Relaxed point defects in NbPd3 (I4/mmm)

Each is one defect in a periodic cell, named by the atoms that it adds and removes. Nearby atoms may have rearranged, and its site needn't be the most stable one. Unless it was free, the lattice is the bulk crystal's, which may come from another functional.

One Nb vacancy (Nb15Pd48), relaxed in PBEsol:
63
Lattice="7.7547 7.7547 0 0 -7.7547 7.965 15.5094 -15.5094 15.9299" pbc="T T T"
Pd 1.917 1.917 0
Nb 3.877 3.877 0
Pd 5.838 5.838 0
Pd 3.878 1.94 1.99
Pd 5.815 3.877 1.99
Pd 0 -3.877 3.982
Pd 3.877 -3.877 3.982
Nb 1.933 -1.933 3.963
Nb 5.821 -1.933 4.002
Pd 3.877 0 3.982
Pd 7.755 0 3.992
Nb 9.688 1.933 4.002
Pd 7.755 -1.941 5.947
Pd 5.814 0 5.947
Pd 9.696 0 5.947
Pd 7.755 1.941 5.947
Pd 3.878 -5.815 5.975
Pd 1.94 -3.877 5.975
Pd 5.815 -3.878 5.975
Pd 3.877 -1.94 5.975
Nb 3.846 -7.755 7.965
Nb 7.755 -7.755 7.965
Pd 5.819 -5.819 7.965
Pd 9.691 -5.819 7.965
Nb 11.632 -3.877 7.965
Nb 7.755 -3.846 7.965
Pd 9.672 -1.917 7.965
Pd 13.573 -1.936 7.965
Pd 7.755 -9.693 9.958
Pd 5.817 -7.755 9.958
Pd 9.693 -7.755 9.958
Pd 7.755 -5.817 9.958
Pd 11.632 -5.815 9.955
Pd 9.694 -3.878 9.955
Pd 13.57 -3.877 9.955
Pd 11.632 -1.94 9.955
Pd 7.755 -11.632 11.947
Pd 11.632 -11.632 11.947
Pd 11.632 -7.755 11.947
Nb 13.576 -5.821 11.928
Nb 9.688 -9.688 11.967
Pd 11.632 -13.57 13.94
Pd 9.694 -11.632 13.94
Pd 13.57 -11.632 13.94
Pd 11.632 -9.694 13.94
Pd 15.509 -9.693 13.937
Pd 13.571 -7.755 13.937
Pd 17.447 -7.755 13.937
Pd 15.509 -5.817 13.937
Nb 11.663 -15.509 15.93
Pd 13.592 -13.592 15.93
Nb 15.509 -11.663 15.93
Pd 17.446 -9.691 15.93
Pd 15.509 -17.45 17.948
Pd 13.568 -15.509 17.948
Pd 17.45 -15.509 17.948
Pd 15.509 -13.568 17.948
Pd 17.449 -11.632 17.92
Pd 19.386 -9.694 17.92
Nb 13.576 -17.443 19.893
Pd 15.509 -15.509 19.903
Nb 17.443 -13.576 19.893
Nb 21.331 -13.576 19.932

One Pd vacancy (Nb16Pd47), relaxed in PBEsol:
63
Lattice="7.7547 7.7547 0 0 -7.7547 7.965 15.5094 -15.5094 15.9299" pbc="T T T"
Nb 3.877 3.877 0
Pd 3.875 1.935 1.992
Pd 5.819 3.879 1.992
Pd 3.877 -3.877 3.982
Nb 5.814 -1.941 3.982
Pd 7.755 0 3.982
Nb 9.695 1.941 3.982
Pd 0 -5.816 5.973
Pd 5.819 -3.879 5.973
Pd 7.755 -1.939 5.973
Pd 5.816 0 5.973
Pd 9.694 0 5.973
Pd 11.634 1.935 5.973
Nb 3.877 -7.755 7.965
Pd 5.819 -5.819 7.961
Nb 7.755 -3.877 7.965
Nb 11.632 -3.877 7.965
Pd 9.691 -1.936 7.969
Pd 3.875 -9.69 9.957
Pd 7.755 -9.694 9.957
Pd 5.816 -7.755 9.957
Pd 9.694 -7.755 9.957
Pd 7.755 -5.816 9.957
Pd 11.634 -5.819 9.957
Pd 9.69 -3.875 9.957
Pd 13.574 -3.879 9.957
Pd 11.632 -11.632 11.947
Nb 9.695 -9.695 11.947
Nb 13.592 -9.672 11.947
Pd 11.637 -7.755 11.947
Nb 13.592 -5.838 11.947
Nb 17.426 -5.838 11.947
Pd 15.509 -3.882 11.947
Pd 9.69 -11.634 13.938
Pd 13.574 -11.63 13.938
Pd 11.634 -9.69 13.938
Pd 15.509 -9.663 13.902
Pd 13.601 -7.755 13.902
Pd 17.418 -7.755 13.902
Pd 15.509 -5.846 13.902
Pd 19.385 -5.819 13.938
Nb 11.632 -15.509 15.93
Nb 15.509 -15.509 15.947
Pd 9.691 -13.574 15.926
Pd 13.574 -13.574 15.934
Pd 17.445 -13.574 15.934
Nb 15.509 -11.632 15.93
Pd 13.574 -9.691 15.926
Pd 17.445 -9.691 15.926
Pd 21.328 -9.691 15.934
Nb 15.509 -7.755 15.913
Pd 11.634 -17.445 17.922
Pd 17.445 -11.634 17.922
Pd 15.509 -17.418 17.958
Pd 13.601 -15.509 17.958
Pd 17.418 -15.509 17.958
Pd 15.509 -13.601 17.958
Pd 15.509 -19.382 19.912
Nb 17.426 -17.426 19.912
Pd 19.382 -15.509 19.912
Nb 21.323 -13.569 19.912
Pd 17.445 -19.385 21.902
Pd 19.385 -17.445 21.902
